Relaxed structures from a DFT study of the reaction Cl* + H* → HCl(g) (recombinative desorption) at neighbouring atoms of two dimers in one row (Ge-Cl and Ge-H) on otherwise H-covered Ge(001)-2×1, strained by −3.0% in its plane

They can include metastable forms and reference structures, such as a clean host or a free molecule. Learned potentials proposed many of the starting structures, and made any amorphous part.

A slab (ClGe112H47), relaxed in r2SCAN+rVV10 with the first 64 atoms held:
160
Lattice="15.5209 0 0 0 15.5209 0 0 0 25" pbc="T T F"
H 1.94 0.792 6
H 5.82 0.792 6
H 9.701 0.792 6
H 13.581 0.792 6
H 1.94 3.088 6
H 5.82 3.088 6
H 9.701 3.088 6
H 13.581 3.088 6
H 1.94 4.672 6
H 5.82 4.672 6
H 9.701 4.672 6
H 13.581 4.672 6
H 1.94 6.968 6
H 5.82 6.968 6
H 9.701 6.968 6
H 13.581 6.968 6
H 1.94 8.552 6
H 5.82 8.552 6
H 9.701 8.552 6
H 13.581 8.552 6
H 1.94 10.849 6
H 5.82 10.849 6
H 9.701 10.849 6
H 13.581 10.849 6
H 1.94 12.433 6
H 5.82 12.433 6
H 9.701 12.433 6
H 13.581 12.433 6
H 1.94 14.729 6
H 5.82 14.729 6
H 9.701 14.729 6
H 13.581 14.729 6
Ge 1.94 1.94 7.026
Ge 5.82 1.94 7.026
Ge 9.701 1.94 7.026
Ge 13.581 1.94 7.026
Ge 1.94 5.82 7.026
Ge 5.82 5.82 7.026
Ge 9.701 5.82 7.026
Ge 13.581 5.82 7.026
Ge 1.94 9.701 7.026
Ge 5.82 9.701 7.026
Ge 9.701 9.701 7.026
Ge 13.581 9.701 7.026
Ge 1.94 13.581 7.026
Ge 5.82 13.581 7.026
Ge 9.701 13.581 7.026
Ge 13.581 13.581 7.026
Ge 0 1.94 8.47
Ge 3.88 1.94 8.47
Ge 7.76 1.94 8.47
Ge 11.641 1.94 8.47
Ge 0 5.82 8.47
Ge 3.88 5.82 8.47
Ge 7.76 5.82 8.47
Ge 11.641 5.82 8.47
Ge 0 9.701 8.47
Ge 3.88 9.701 8.47
Ge 7.76 9.701 8.47
Ge 11.641 9.701 8.47
Ge 0 13.581 8.47
Ge 3.88 13.581 8.47
Ge 7.76 13.581 8.47
Ge 11.641 13.581 8.47
Ge 3.91 0 9.909
Ge 7.732 0 9.909
Ge 11.67 0 9.909
Ge 15.492 0 9.909
Ge 3.906 3.879 9.907
Ge 7.731 3.881 9.909
Ge 11.67 3.88 9.908
Ge 15.493 3.88 9.908
Ge 3.908 7.76 9.908
Ge 7.731 7.761 9.908
Ge 11.671 7.76 9.91
Ge 15.492 7.761 9.909
Ge 3.907 11.641 9.907
Ge 7.731 11.641 9.909
Ge 11.671 11.64 9.908
Ge 15.493 11.641 9.908
Ge 1.94 0 11.279
Ge 9.701 0 11.279
Ge 1.94 3.881 11.279
Ge 9.702 3.879 11.278
Ge 1.94 7.76 11.28
Ge 9.7 7.76 11.278
Ge 1.94 11.64 11.279
Ge 9.702 11.642 11.278
Ge 5.821 0 11.426
Ge 13.581 0 11.425
Ge 5.817 3.876 11.421
Ge 13.582 3.879 11.424
Ge 5.82 7.76 11.423
Ge 13.582 7.761 11.426
Ge 5.817 11.645 11.421
Ge 13.582 11.642 11.423
Ge 1.94 1.94 12.68
Ge 9.7 1.94 12.682
Ge 1.941 5.821 12.681
Ge 9.704 5.82 12.681
Ge 1.941 9.7 12.681
Ge 9.704 9.7 12.681
Ge 1.941 13.581 12.681
Ge 9.701 13.58 12.682
Ge 5.82 1.94 12.91
Ge 13.582 1.94 12.91
Ge 5.809 5.817 12.902
Ge 13.585 5.818 12.908
Ge 5.809 9.704 12.901
Ge 13.586 9.703 12.908
Ge 5.82 13.581 12.91
Ge 13.582 13.581 12.91
Ge 0.096 1.941 14.248
Ge 3.785 1.94 14.248
Ge 7.856 1.941 14.249
Ge 11.546 1.94 14.249
Ge 0.097 5.821 14.249
Ge 7.843 5.791 14.235
Ge 11.552 5.814 14.249
Ge 0.097 9.7 14.249
Ge 7.843 9.73 14.236
Ge 11.553 9.707 14.249
Ge 0.096 13.581 14.248
Ge 3.785 13.58 14.249
Ge 7.856 13.58 14.249
Ge 11.546 13.581 14.249
Ge 3.783 5.821 14.252
Ge 3.783 9.699 14.252
Ge 8.483 7.76 15.482
Ge 0.7 0 15.554
Ge 3.181 0 15.554
Ge 8.459 0 15.554
Ge 10.941 0 15.554
Ge 0.701 3.88 15.554
Ge 3.182 3.88 15.556
Ge 8.461 3.875 15.566
Ge 10.942 3.878 15.559
Ge 0.704 7.761 15.555
Ge 3.186 7.761 15.561
Ge 10.97 7.761 15.554
Ge 0.701 11.641 15.555
Ge 3.182 11.641 15.556
Ge 8.461 11.647 15.566
Ge 10.941 11.643 15.559
H 0.12 0 16.976
H 3.761 0.001 16.976
H 7.88 0 16.976
H 11.521 0.001 16.977
H 0.12 3.879 16.976
H 3.762 3.88 16.978
H 7.874 3.881 16.983
H 11.524 3.88 16.98
H 0.119 7.76 16.975
H 3.765 7.761 16.982
H 11.495 7.761 16.995
H 0.12 11.64 16.976
H 3.763 11.642 16.978
H 7.873 11.64 16.982
H 11.524 11.642 16.98
Cl 7.64 7.759 17.506

A slab (Ge112H46), relaxed in r2SCAN+rVV10 with the first 64 atoms held:
158
Lattice="15.5209 0 0 0 15.5209 0 0 0 25" pbc="T T F"
H 1.94 0.792 6
H 5.82 0.792 6
H 9.701 0.792 6
H 13.581 0.792 6
H 1.94 3.088 6
H 5.82 3.088 6
H 9.701 3.088 6
H 13.581 3.088 6
H 1.94 4.672 6
H 5.82 4.672 6
H 9.701 4.672 6
H 13.581 4.672 6
H 1.94 6.968 6
H 5.82 6.968 6
H 9.701 6.968 6
H 13.581 6.968 6
H 1.94 8.552 6
H 5.82 8.552 6
H 9.701 8.552 6
H 13.581 8.552 6
H 1.94 10.849 6
H 5.82 10.849 6
H 9.701 10.849 6
H 13.581 10.849 6
H 1.94 12.433 6
H 5.82 12.433 6
H 9.701 12.433 6
H 13.581 12.433 6
H 1.94 14.729 6
H 5.82 14.729 6
H 9.701 14.729 6
H 13.581 14.729 6
Ge 1.94 1.94 7.026
Ge 5.82 1.94 7.026
Ge 9.701 1.94 7.026
Ge 13.581 1.94 7.026
Ge 1.94 5.82 7.026
Ge 5.82 5.82 7.026
Ge 9.701 5.82 7.026
Ge 13.581 5.82 7.026
Ge 1.94 9.701 7.026
Ge 5.82 9.701 7.026
Ge 9.701 9.701 7.026
Ge 13.581 9.701 7.026
Ge 1.94 13.581 7.026
Ge 5.82 13.581 7.026
Ge 9.701 13.581 7.026
Ge 13.581 13.581 7.026
Ge 0 1.94 8.47
Ge 3.88 1.94 8.47
Ge 7.76 1.94 8.47
Ge 11.641 1.94 8.47
Ge 0 5.82 8.47
Ge 3.88 5.82 8.47
Ge 7.76 5.82 8.47
Ge 11.641 5.82 8.47
Ge 0 9.701 8.47
Ge 3.88 9.701 8.47
Ge 7.76 9.701 8.47
Ge 11.641 9.701 8.47
Ge 0 13.581 8.47
Ge 3.88 13.581 8.47
Ge 7.76 13.581 8.47
Ge 11.641 13.581 8.47
Ge 3.902 0.002 9.901
Ge 7.728 0 9.904
Ge 11.678 -0.001 9.905
Ge 15.496 0.001 9.904
Ge 3.916 3.881 9.912
Ge 7.732 3.88 9.911
Ge 11.669 3.881 9.913
Ge 15.492 3.881 9.909
Ge 3.903 7.758 9.905
Ge 7.721 7.764 9.915
Ge 11.656 7.769 9.923
Ge 15.487 7.759 9.907
Ge 3.912 11.637 9.908
Ge 7.734 11.639 9.907
Ge 11.681 11.637 9.909
Ge 15.496 11.639 9.908
Ge 1.941 0.001 11.279
Ge 9.702 0.031 11.264
Ge 1.943 3.881 11.276
Ge 9.699 3.903 11.283
Ge 1.936 7.755 11.275
Ge 9.677 7.763 11.307
Ge 1.944 11.637 11.278
Ge 9.705 11.634 11.276
Ge 5.811 0.012 11.408
Ge 13.591 0.007 11.419
Ge 5.827 3.888 11.433
Ge 13.582 3.885 11.426
Ge 5.805 7.734 11.424
Ge 13.581 7.748 11.425
Ge 5.827 11.623 11.423
Ge 13.589 11.63 11.429
Ge 9.742 13.591 12.646
Ge 1.943 1.942 12.679
Ge 9.703 1.956 12.68
Ge 1.943 5.818 12.681
Ge 9.685 5.828 12.711
Ge 1.945 9.695 12.676
Ge 9.724 9.731 12.74
Ge 1.948 13.58 12.676
Ge 5.823 1.938 12.906
Ge 13.585 1.943 12.908
Ge 5.862 5.813 12.939
Ge 13.568 5.818 12.922
Ge 5.826 9.677 12.903
Ge 13.594 9.684 12.91
Ge 5.797 13.584 12.869
Ge 13.611 13.584 12.892
Ge 0.099 1.941 14.247
Ge 3.789 1.943 14.245
Ge 7.858 1.937 14.246
Ge 11.551 1.955 14.244
Ge 0.094 5.819 14.245
Ge 3.798 5.817 14.238
Ge 0.106 9.692 14.248
Ge 3.791 9.686 14.239
Ge 0.11 13.579 14.247
Ge 3.79 13.581 14.246
Ge 7.835 13.61 14.186
Ge 11.583 13.597 14.227
Ge 11.536 5.848 14.267
Ge 7.878 5.917 14.316
Ge 7.801 9.411 14.32
Ge 11.59 9.612 14.29
Ge 8.572 11.53 15.112
Ge 3.187 0.003 15.55
Ge 10.967 0.002 15.543
Ge 8.443 3.895 15.536
Ge 10.928 3.889 15.55
Ge 0.714 11.635 15.547
Ge 3.196 11.631 15.542
Ge 11.027 11.624 15.496
Ge 8.491 15.509 15.541
Ge 0.706 0.001 15.551
Ge 0.704 3.881 15.553
Ge 3.185 3.884 15.55
Ge 3.189 7.75 15.552
Ge 10.835 7.731 15.622
Ge 0.709 7.753 15.555
Ge 8.298 7.684 16.021
H 7.891 3.846 16.971
H 0.124 3.876 16.975
H 3.765 3.878 16.973
H 11.514 3.867 16.97
H 11.621 7.742 16.95
H 0.127 7.759 16.977
H 3.774 7.76 16.972
H 0.14 11.639 16.973
H 3.775 11.636 16.965
H 11.371 11.683 16.991
H 0.128 15.515 16.974
H 3.769 15.518 16.972
H 7.886 15.458 16.951
H 11.533 15.504 16.971

A slab (Ge112H48), relaxed in r2SCAN+rVV10 with the first 64 atoms held:
160
Lattice="15.5209 0 0 0 15.5209 0 0 0 25" pbc="T T F"
H 1.94 0.792 6
H 5.82 0.792 6
H 9.701 0.792 6
H 13.581 0.792 6
H 1.94 3.088 6
H 5.82 3.088 6
H 9.701 3.088 6
H 13.581 3.088 6
H 1.94 4.672 6
H 5.82 4.672 6
H 9.701 4.672 6
H 13.581 4.672 6
H 1.94 6.968 6
H 5.82 6.968 6
H 9.701 6.968 6
H 13.581 6.968 6
H 1.94 8.552 6
H 5.82 8.552 6
H 9.701 8.552 6
H 13.581 8.552 6
H 1.94 10.849 6
H 5.82 10.849 6
H 9.701 10.849 6
H 13.581 10.849 6
H 1.94 12.433 6
H 5.82 12.433 6
H 9.701 12.433 6
H 13.581 12.433 6
H 1.94 14.729 6
H 5.82 14.729 6
H 9.701 14.729 6
H 13.581 14.729 6
Ge 1.94 1.94 7.026
Ge 5.82 1.94 7.026
Ge 9.701 1.94 7.026
Ge 13.581 1.94 7.026
Ge 1.94 5.82 7.026
Ge 5.82 5.82 7.026
Ge 9.701 5.82 7.026
Ge 13.581 5.82 7.026
Ge 1.94 9.701 7.026
Ge 5.82 9.701 7.026
Ge 9.701 9.701 7.026
Ge 13.581 9.701 7.026
Ge 1.94 13.581 7.026
Ge 5.82 13.581 7.026
Ge 9.701 13.581 7.026
Ge 13.581 13.581 7.026
Ge 0 1.94 8.47
Ge 3.88 1.94 8.47
Ge 7.76 1.94 8.47
Ge 11.641 1.94 8.47
Ge 0 5.82 8.47
Ge 3.88 5.82 8.47
Ge 7.76 5.82 8.47
Ge 11.641 5.82 8.47
Ge 0 9.701 8.47
Ge 3.88 9.701 8.47
Ge 7.76 9.701 8.47
Ge 11.641 9.701 8.47
Ge 0 13.581 8.47
Ge 3.88 13.581 8.47
Ge 7.76 13.581 8.47
Ge 11.641 13.581 8.47
Ge 3.909 0 9.908
Ge 7.732 0 9.908
Ge 11.67 0 9.908
Ge 15.492 0 9.908
Ge 3.909 3.88 9.908
Ge 7.731 3.88 9.908
Ge 11.67 3.88 9.908
Ge 15.492 3.88 9.908
Ge 3.909 7.76 9.908
Ge 7.732 7.761 9.908
Ge 11.67 7.76 9.908
Ge 15.492 7.761 9.908
Ge 3.909 11.641 9.908
Ge 7.732 11.641 9.908
Ge 11.67 11.641 9.908
Ge 15.492 11.641 9.908
Ge 1.94 0 11.278
Ge 9.701 0 11.278
Ge 1.94 3.88 11.278
Ge 9.701 3.88 11.278
Ge 1.94 7.76 11.278
Ge 9.701 7.761 11.278
Ge 1.94 11.641 11.278
Ge 9.7 11.641 11.278
Ge 5.82 0 11.424
Ge 13.581 0 11.424
Ge 5.82 3.88 11.424
Ge 13.581 3.88 11.424
Ge 5.82 7.76 11.424
Ge 13.581 7.761 11.424
Ge 5.82 11.641 11.424
Ge 13.581 11.641 11.424
Ge 1.94 1.94 12.68
Ge 9.701 1.94 12.68
Ge 1.94 5.82 12.68
Ge 9.701 5.82 12.679
Ge 1.94 9.701 12.68
Ge 9.701 9.701 12.68
Ge 1.94 13.581 12.68
Ge 9.7 13.581 12.68
Ge 5.82 1.94 12.908
Ge 13.581 1.94 12.908
Ge 5.82 5.82 12.908
Ge 13.581 5.821 12.908
Ge 5.82 9.701 12.908
Ge 13.581 9.7 12.908
Ge 5.82 13.581 12.908
Ge 13.581 13.581 12.908
Ge 0.095 1.94 14.247
Ge 3.785 1.94 14.246
Ge 7.855 1.94 14.247
Ge 11.546 1.94 14.247
Ge 0.095 5.821 14.247
Ge 3.785 5.82 14.247
Ge 7.856 5.82 14.246
Ge 11.546 5.82 14.246
Ge 0.095 9.701 14.247
Ge 3.785 9.701 14.246
Ge 7.855 9.701 14.246
Ge 11.546 9.7 14.247
Ge 0.095 13.581 14.247
Ge 3.785 13.581 14.247
Ge 7.855 13.581 14.247
Ge 11.546 13.581 14.247
Ge 0.7 0 15.552
Ge 3.181 0 15.552
Ge 8.46 0 15.552
Ge 10.941 0 15.552
Ge 0.7 3.88 15.552
Ge 3.181 3.88 15.552
Ge 8.46 3.88 15.552
Ge 10.941 3.88 15.552
Ge 0.7 7.761 15.552
Ge 3.181 7.76 15.552
Ge 8.46 7.76 15.551
Ge 10.941 7.76 15.552
Ge 0.7 11.641 15.552
Ge 3.181 11.641 15.552
Ge 8.46 11.641 15.552
Ge 10.941 11.641 15.552
H 0.12 0 16.975
H 3.76 0.001 16.975
H 7.88 -0.001 16.975
H 11.521 0 16.975
H 0.12 3.88 16.975
H 3.76 3.88 16.975
H 7.88 3.88 16.975
H 11.521 3.881 16.975
H 0.121 7.76 16.975
H 3.76 7.761 16.975
H 7.88 7.76 16.974
H 11.519 7.76 16.976
H 0.12 11.64 16.975
H 3.761 11.641 16.975
H 7.88 11.64 16.975
H 11.521 11.642 16.975

A slab (Ge112H46), relaxed in r2SCAN+rVV10 with the first 64 atoms held:
158
Lattice="15.5209 0 0 0 15.5209 0 0 0 25" pbc="T T F"
H 1.94 0.792 6
H 5.82 0.792 6
H 9.701 0.792 6
H 13.581 0.792 6
H 1.94 3.088 6
H 5.82 3.088 6
H 9.701 3.088 6
H 13.581 3.088 6
H 1.94 4.672 6
H 5.82 4.672 6
H 9.701 4.672 6
H 13.581 4.672 6
H 1.94 6.968 6
H 5.82 6.968 6
H 9.701 6.968 6
H 13.581 6.968 6
H 1.94 8.552 6
H 5.82 8.552 6
H 9.701 8.552 6
H 13.581 8.552 6
H 1.94 10.849 6
H 5.82 10.849 6
H 9.701 10.849 6
H 13.581 10.849 6
H 1.94 12.433 6
H 5.82 12.433 6
H 9.701 12.433 6
H 13.581 12.433 6
H 1.94 14.729 6
H 5.82 14.729 6
H 9.701 14.729 6
H 13.581 14.729 6
Ge 1.94 1.94 7.026
Ge 5.82 1.94 7.026
Ge 9.701 1.94 7.026
Ge 13.581 1.94 7.026
Ge 1.94 5.82 7.026
Ge 5.82 5.82 7.026
Ge 9.701 5.82 7.026
Ge 13.581 5.82 7.026
Ge 1.94 9.701 7.026
Ge 5.82 9.701 7.026
Ge 9.701 9.701 7.026
Ge 13.581 9.701 7.026
Ge 1.94 13.581 7.026
Ge 5.82 13.581 7.026
Ge 9.701 13.581 7.026
Ge 13.581 13.581 7.026
Ge 0 1.94 8.47
Ge 3.88 1.94 8.47
Ge 7.76 1.94 8.47
Ge 11.641 1.94 8.47
Ge 0 5.82 8.47
Ge 3.88 5.82 8.47
Ge 7.76 5.82 8.47
Ge 11.641 5.82 8.47
Ge 0 9.701 8.47
Ge 3.88 9.701 8.47
Ge 7.76 9.701 8.47
Ge 11.641 9.701 8.47
Ge 0 13.581 8.47
Ge 3.88 13.581 8.47
Ge 7.76 13.581 8.47
Ge 11.641 13.581 8.47
Ge 3.909 0 9.907
Ge 7.732 0 9.908
Ge 11.671 0 9.907
Ge 15.492 0.001 9.907
Ge 3.909 3.88 9.907
Ge 7.732 3.881 9.908
Ge 11.671 3.88 9.907
Ge 15.492 3.88 9.907
Ge 3.91 7.76 9.907
Ge 7.732 7.762 9.912
Ge 11.666 7.762 9.913
Ge 15.49 7.76 9.908
Ge 3.91 11.641 9.907
Ge 7.732 11.639 9.912
Ge 11.666 11.638 9.914
Ge 15.49 11.641 9.908
Ge 1.94 0 11.276
Ge 9.702 0 11.276
Ge 1.94 3.88 11.276
Ge 9.701 3.881 11.276
Ge 1.94 7.76 11.275
Ge 9.696 7.765 11.292
Ge 1.94 11.641 11.275
Ge 9.695 11.636 11.292
Ge 5.819 0.001 11.42
Ge 13.583 0.001 11.422
Ge 5.819 3.879 11.42
Ge 13.583 3.879 11.422
Ge 5.819 7.76 11.425
Ge 13.582 7.759 11.426
Ge 5.819 11.641 11.424
Ge 13.582 11.642 11.426
Ge 1.941 1.94 12.677
Ge 9.702 1.94 12.675
Ge 1.941 5.821 12.677
Ge 9.705 5.822 12.683
Ge 1.943 9.701 12.676
Ge 9.72 9.7 12.715
Ge 1.941 13.581 12.677
Ge 9.705 13.579 12.684
Ge 5.822 1.94 12.905
Ge 13.581 1.94 12.908
Ge 5.822 5.818 12.905
Ge 13.581 5.817 12.908
Ge 5.824 9.701 12.909
Ge 13.586 9.7 12.909
Ge 5.823 13.583 12.904
Ge 13.581 13.585 12.907
Ge 0.096 1.94 14.245
Ge 3.787 1.94 14.243
Ge 7.858 1.94 14.24
Ge 11.545 1.94 14.245
Ge 0.096 5.821 14.244
Ge 3.787 5.82 14.241
Ge 7.849 5.829 14.249
Ge 11.551 5.82 14.249
Ge 0.101 9.701 14.243
Ge 3.787 9.701 14.241
Ge 0.096 13.581 14.243
Ge 3.788 13.581 14.241
Ge 7.849 13.571 14.249
Ge 11.552 13.581 14.249
Ge 7.835 9.701 14.279
Ge 11.575 9.701 14.276
Ge 0.702 0 15.549
Ge 3.183 0 15.548
Ge 0.702 3.881 15.549
Ge 3.183 3.881 15.548
Ge 8.455 3.881 15.542
Ge 0.704 7.761 15.548
Ge 3.185 7.76 15.547
Ge 0.704 11.641 15.548
Ge 3.185 11.641 15.547
Ge 8.456 15.519 15.543
Ge 10.936 0.001 15.55
Ge 10.936 3.88 15.55
Ge 8.441 7.756 15.595
Ge 10.946 7.755 15.56
Ge 8.441 11.645 15.597
Ge 10.945 11.646 15.56
H 0.123 -0.001 16.972
H 3.763 0 16.97
H 7.878 0.01 16.966
H 11.516 0.006 16.973
H 0.123 3.88 16.972
H 3.763 3.881 16.97
H 7.878 3.869 16.966
H 11.516 3.876 16.973
H 11.548 7.738 16.974
H 0.125 7.761 16.971
H 3.764 7.761 16.97
H 0.124 11.64 16.971
H 3.763 11.642 16.97
H 11.548 11.664 16.974

A slab (Ge112H46), relaxed in r2SCAN+rVV10 with the first 64 atoms held:
158
Lattice="15.5209 0 0 0 15.5209 0 0 0 25" pbc="T T F"
H 1.94 0.792 6
H 5.82 0.792 6
H 9.701 0.792 6
H 13.581 0.792 6
H 1.94 3.088 6
H 5.82 3.088 6
H 9.701 3.088 6
H 13.581 3.088 6
H 1.94 4.672 6
H 5.82 4.672 6
H 9.701 4.672 6
H 13.581 4.672 6
H 1.94 6.968 6
H 5.82 6.968 6
H 9.701 6.968 6
H 13.581 6.968 6
H 1.94 8.552 6
H 5.82 8.552 6
H 9.701 8.552 6
H 13.581 8.552 6
H 1.94 10.849 6
H 5.82 10.849 6
H 9.701 10.849 6
H 13.581 10.849 6
H 1.94 12.433 6
H 5.82 12.433 6
H 9.701 12.433 6
H 13.581 12.433 6
H 1.94 14.729 6
H 5.82 14.729 6
H 9.701 14.729 6
H 13.581 14.729 6
Ge 1.94 1.94 7.026
Ge 5.82 1.94 7.026
Ge 9.701 1.94 7.026
Ge 13.581 1.94 7.026
Ge 1.94 5.82 7.026
Ge 5.82 5.82 7.026
Ge 9.701 5.82 7.026
Ge 13.581 5.82 7.026
Ge 1.94 9.701 7.026
Ge 5.82 9.701 7.026
Ge 9.701 9.701 7.026
Ge 13.581 9.701 7.026
Ge 1.94 13.581 7.026
Ge 5.82 13.581 7.026
Ge 9.701 13.581 7.026
Ge 13.581 13.581 7.026
Ge 0 1.94 8.47
Ge 3.88 1.94 8.47
Ge 7.76 1.94 8.47
Ge 11.641 1.94 8.47
Ge 0 5.82 8.47
Ge 3.88 5.82 8.47
Ge 7.76 5.82 8.47
Ge 11.641 5.82 8.47
Ge 0 9.701 8.47
Ge 3.88 9.701 8.47
Ge 7.76 9.701 8.47
Ge 11.641 9.701 8.47
Ge 0 13.581 8.47
Ge 3.88 13.581 8.47
Ge 7.76 13.581 8.47
Ge 11.641 13.581 8.47
Ge 3.916 -0.001 9.912
Ge 7.733 0 9.911
Ge 11.669 -0.001 9.912
Ge 15.492 0 9.909
Ge 3.902 3.878 9.901
Ge 7.728 3.88 9.904
Ge 11.678 3.881 9.905
Ge 15.497 3.879 9.904
Ge 3.912 7.764 9.908
Ge 7.734 7.762 9.907
Ge 11.68 7.764 9.91
Ge 15.496 7.762 9.907
Ge 3.903 11.643 9.905
Ge 7.721 11.637 9.915
Ge 11.656 11.631 9.923
Ge 15.487 11.643 9.907
Ge 1.943 -0.001 11.276
Ge 9.702 3.85 11.263
Ge 1.941 3.879 11.279
Ge 1.944 7.764 11.278
Ge 9.705 7.768 11.277
Ge 1.936 11.647 11.275
Ge 9.677 11.637 11.307
Ge 9.699 15.498 11.283
Ge 5.811 3.868 11.408
Ge 13.59 3.873 11.419
Ge 5.827 7.778 11.423
Ge 13.589 7.771 11.429
Ge 5.805 11.667 11.423
Ge 13.581 11.653 11.425
Ge 5.828 15.513 11.434
Ge 13.582 15.516 11.426
Ge 9.739 5.81 12.646
Ge 1.943 1.938 12.679
Ge 9.703 1.925 12.679
Ge 1.947 5.822 12.676
Ge 1.944 9.707 12.676
Ge 9.723 9.671 12.742
Ge 1.943 13.583 12.681
Ge 9.685 13.573 12.711
Ge 5.823 1.942 12.906
Ge 13.586 1.937 12.907
Ge 5.796 5.817 12.869
Ge 13.609 5.817 12.892
Ge 5.826 9.724 12.902
Ge 13.594 9.717 12.91
Ge 5.863 13.587 12.939
Ge 13.568 13.583 12.922
Ge 0.099 1.939 14.247
Ge 3.789 1.937 14.245
Ge 7.858 1.943 14.246
Ge 11.551 1.925 14.244
Ge 0.109 5.822 14.247
Ge 3.789 5.82 14.246
Ge 7.834 5.792 14.187
Ge 11.581 5.804 14.226
Ge 0.106 9.71 14.247
Ge 3.79 9.715 14.239
Ge 0.095 13.582 14.245
Ge 3.798 13.584 14.237
Ge 11.59 9.789 14.291
Ge 7.8 9.988 14.32
Ge 7.879 13.483 14.318
Ge 11.536 13.554 14.267
Ge 8.572 7.872 15.113
Ge 3.187 3.878 15.55
Ge 8.491 3.892 15.541
Ge 10.967 3.879 15.543
Ge 0.713 7.766 15.547
Ge 3.195 7.77 15.542
Ge 11.026 7.778 15.496
Ge 8.443 15.505 15.536
Ge 10.928 15.513 15.55
Ge 0.704 -0.001 15.552
Ge 0.706 3.88 15.551
Ge 0.709 11.648 15.555
Ge 3.189 11.651 15.551
Ge 10.837 11.67 15.623
Ge 3.185 15.517 15.55
Ge 8.3 11.715 16.022
H 0.124 0.003 16.975
H 3.765 0.003 16.973
H 7.892 0.034 16.971
H 11.514 0.015 16.97
H 0.128 3.885 16.974
H 3.768 3.884 16.972
H 7.887 3.941 16.952
H 11.534 3.898 16.97
H 11.37 7.718 16.991
H 0.14 7.76 16.972
H 3.774 7.766 16.965
H 0.127 11.641 16.976
H 3.773 11.643 16.972
H 11.623 11.662 16.951
